Relaxed point defects in Hf5ZrN5 (C2/m)

Each is one defect in a periodic cell, named by the atoms that it adds and removes. Nearby atoms may have rearranged, and its site needn't be the most stable one. Unless it was free, the lattice is the bulk crystal's, which may come from another functional.

One interstitial Cl atom (ClHf30N30Zr6), relaxed in r2SCAN with the lattice free:
67
Lattice="-3.0412 6.8665 -6.0835 -6.0858 -0.0019 -12.1675 -10.1817 -0.0025 -0.0096" pbc="T T T"
Hf -9.176 6.824 -18.212
Hf -16.337 6.805 -17.21
N -11.218 6.824 -17.231
Hf -8.156 4.541 -16.191
Hf -13.197 6.805 -16.193
N -8.098 6.828 -16.176
N -15.294 6.824 -15.262
N -10.177 4.526 -15.18
Zr -10.162 6.806 -15.242
Zr -15.271 4.524 -15.142
Hf -12.22 4.534 -14.184
N -7.181 4.527 -14.206
N -12.243 6.837 -14.179
Hf -7.152 6.817 -14.181
Hf -14.353 6.801 -13.35
Hf -14.254 2.251 -13.179
Hf -9.117 4.515 -13.173
N -9.108 6.851 -13.184
N -9.158 2.233 -13.146
N -14.221 4.54 -13.129
Hf -11.016 6.855 -12.251
Hf -11.19 2.218 -12.157
Hf -6.117 4.527 -12.146
N -13.253 2.178 -11.155
N -8.176 4.511 -11.152
Hf -8.18 2.242 -11.13
Hf -13.29 4.324 -11.131
Cl -13.229 6.835 -11.142
Hf -8.158 6.801 -11.118
N -10.167 2.228 -10.124
Hf -5.105 2.242 -10.088
Hf -10.19 4.54 -10.131
N -5.063 4.52 -10.088
N -10.175 6.838 -10.118
Hf -5.282 6.802 -10.043
N -12.242 4.542 -9.151
N -7.151 2.237 -9.078
Zr -12.239 2.256 -9.085
Zr -7.141 4.525 -9.145
N -7.185 6.82 -9.057
Zr -12.19 6.811 -8.865
Hf -9.185 2.24 -8.114
N -4.126 2.247 -8.109
N -9.221 4.505 -8.097
Hf -4.095 4.545 -8.088
Hf -9.176 6.804 -8.128
N -4.167 6.824 -8.109
N -11.153 2.214 -7.054
Hf -6.083 2.27 -7.085
Hf -11.233 4.537 -7.109
N -6.124 4.513 -7.071
Hf -6.098 6.808 -7.062
N -11.159 6.831 -7.005
Hf -3.068 2.237 -6.062
N -8.156 2.261 -6.07
Hf -8.141 4.501 -6.072
N -5.165 2.244 -5.065
Hf -10.239 2.487 -5.054
N -10.19 4.589 -5.068
Hf -5.115 4.537 -5.024
Hf -7.148 2.235 -4.021
N -2.024 2.234 -4.023
N -7.113 4.509 -4.035
N -9.189 2.223 -3.08
Zr -4.087 2.256 -3.026
N -6.175 2.233 -2.004
Hf -1.058 2.234 -2.027
